Relaxed structures: Pm-3m MgAg(110) on Fm-3m CdF2(110)

4 cells of MgAg(110) on 3 of CdF2(110), with [001] along [1-1-2]; the film is strained by +0.2% and +0.2% in the plane and +0.0% along its normal. The learned potential PET-MAD placed the film on the substrate, for up to three pairs of terminations. DFT then relaxed up to 6 Å on each side of the interface, with the rest of the substrate held and the rest of the film rigid, and the same atoms of each slab alone.

The interface (20 Ag, 30 Cd, 60 F and 20 Mg atoms), relaxed in r2SCAN+rVV10:
130
Lattice="3.8031 5.3784 0 -7.6063 5.3784 0 0 0 43.2" pbc="T T F"
F 0.003 1.417 7.149
F -3.805 3.964 7.143
F -0.002 3.964 7.143
F -3.8 6.795 7.149
F 0.003 6.795 7.149
F -3.805 9.342 7.143
Cd -1.9 2.69 7.34
Cd 1.903 2.69 7.34
Cd -1.9 8.069 7.34
Cd -3.804 5.378 8.99
Cd -0.001 5.378 8.99
Cd 3.802 5.378 8.99
F -5.707 4.059 9.126
F -1.903 4.059 9.126
F 1.9 4.059 9.126
F -5.705 6.697 9.122
F -1.901 6.697 9.122
F 1.902 6.697 9.122
F -0.001 1.342 10.971
Cd -1.903 2.689 11.006
Cd 1.901 2.689 11.006
F -3.805 4.034 10.97
F -0.002 4.034 10.97
F -3.804 6.721 10.971
F -0.001 6.721 10.971
Cd -1.903 8.067 11.006
F -3.805 9.412 10.97
Cd 0 0 12.872
F -1.902 1.345 12.872
F -5.705 4.034 12.872
F -1.902 4.034 12.872
F 1.902 4.034 12.872
Cd -3.803 5.378 12.872
Cd 0 5.378 12.872
F -5.705 6.723 12.872
F -1.902 6.723 12.872
F 0 1.345 14.773
Cd -1.902 2.689 14.773
Cd 1.902 2.689 14.773
F -3.803 4.034 14.773
F 0 4.034 14.773
F -3.803 6.723 14.773
F 0 6.723 14.773
Cd -1.902 8.068 14.773
F -3.803 9.412 14.773
Cd 0 0 16.675
F -1.902 1.345 16.675
F -5.705 4.034 16.675
F -1.902 4.034 16.675
F 1.902 4.034 16.675
Cd -3.803 5.378 16.675
Cd 0 5.378 16.675
F -5.705 6.723 16.675
F -1.902 6.723 16.675
F 0 1.345 18.576
Cd -1.902 2.689 18.576
Cd 1.902 2.689 18.576
F -3.803 4.034 18.576
F 0 4.034 18.576
F -3.803 6.723 18.576
F 0 6.723 18.576
Cd -1.902 8.068 18.576
F -3.803 9.412 18.576
F -1.804 1.35 20.439
F -1.908 4.082 20.443
Cd -3.848 5.345 20.421
Cd -0.023 5.43 20.43
F 1.89 4.08 20.487
Cd -7.563 5.389 20.478
F -1.908 9.381 20.511
F -5.63 6.744 20.587
F -2.103 6.738 20.638
F 0.078 6.908 22.116
Cd -1.882 2.773 22.245
Cd 1.844 2.838 22.312
F 0.01 1.495 22.445
F -3.854 4.25 22.442
F -0.106 4.202 22.458
Cd -1.915 8.077 22.469
F -3.727 9.547 22.491
F -4.02 7.041 23.239
F -1.557 6.51 24.045
Cd 0.492 5.618 24.172
F -2.802 2.657 24.343
Cd 3.288 5.622 24.277
F 1.706 3.232 24.49
Cd -3.293 5.017 24.461
F -5.892 5.982 24.931
Mg -4.517 7.49 25.134
F -3.169 8.889 25.28
F -0.895 3.947 25.398
Mg -2.354 2.723 26.232
Mg -6.153 4.823 26.501
Ag 2.246 5.455 26.838
Mg -0.503 4.987 26.96
Ag -1.438 7.56 27.035
Ag 0.447 2.176 27.06
Ag -3.399 5.324 27.087
Ag -5.174 6.492 28.968
Ag 0.581 6.506 29.009
Ag -3.365 8.938 28.955
Ag -1.506 3.556 29.055
Mg -4.333 3.74 29.132
Mg 1.417 3.753 29.11
Mg -0.395 0.888 29.213
Mg -2.291 6.315 29.294
Mg -2.345 2.311 31.461
Ag 0.507 2.311 31.461
Mg -6.148 5 31.461
Ag -3.296 5 31.461
Mg -0.444 5 31.461
Ag 2.409 5 31.461
Mg -4.247 7.689 31.461
Ag -1.394 7.689 31.461
Mg -0.444 0.967 33.724
Mg -4.247 3.656 33.724
Mg 1.458 3.656 33.724
Mg -2.346 6.346 33.724
Ag -1.395 3.656 33.796
Ag -5.198 6.346 33.796
Ag 0.507 6.346 33.796
Ag -3.296 9.035 33.796
Ag 0.506 2.313 35.937
Ag -3.297 5.002 35.937
Ag 2.408 5.002 35.937
Ag -1.395 7.692 35.937
Mg -2.348 2.314 36.147
Mg -6.151 5.003 36.147
Mg -0.447 5.003 36.147
Mg -4.25 7.693 36.147

The strained slab of Pm-3m MgAg(110) alone (20 Ag and 20 Mg atoms), relaxed in r2SCAN+rVV10:
40
Lattice="3.8031 5.3784 0 -7.6063 5.3784 0 0 0 22.4" pbc="T T F"
Mg -2.344 2.319 6.463
Mg -6.138 5.002 6.464
Mg -0.434 5.002 6.463
Mg -4.245 7.697 6.462
Ag 0.508 2.31 6.658
Ag -3.285 5.012 6.659
Ag 2.418 5.011 6.658
Ag -1.395 7.687 6.658
Ag -1.388 3.656 8.842
Ag -5.187 6.35 8.842
Ag 0.517 6.349 8.842
Ag -3.29 9.035 8.843
Mg -0.434 0.968 8.893
Mg -4.24 3.659 8.888
Mg 1.465 3.659 8.889
Mg -2.335 6.346 8.895
Mg -2.335 2.312 11.209
Ag 0.518 2.312 11.209
Mg -6.138 5.001 11.209
Ag -3.286 5.001 11.209
Mg -0.433 5.001 11.209
Ag 2.419 5.001 11.209
Mg -4.236 7.69 11.209
Ag -1.384 7.69 11.209
Mg -0.434 0.968 13.472
Mg -4.237 3.657 13.472
Ag -1.384 3.657 13.543
Mg 1.468 3.657 13.472
Ag -5.187 6.346 13.543
Mg -2.335 6.346 13.472
Ag 0.517 6.346 13.543
Ag -3.286 9.035 13.543
Ag 0.517 2.314 15.685
Ag -3.287 5.003 15.685
Ag 2.418 5.003 15.685
Ag -1.385 7.692 15.685
Mg -2.338 2.315 15.895
Mg -6.141 5.004 15.895
Mg -0.436 5.004 15.895
Mg -4.239 7.693 15.895
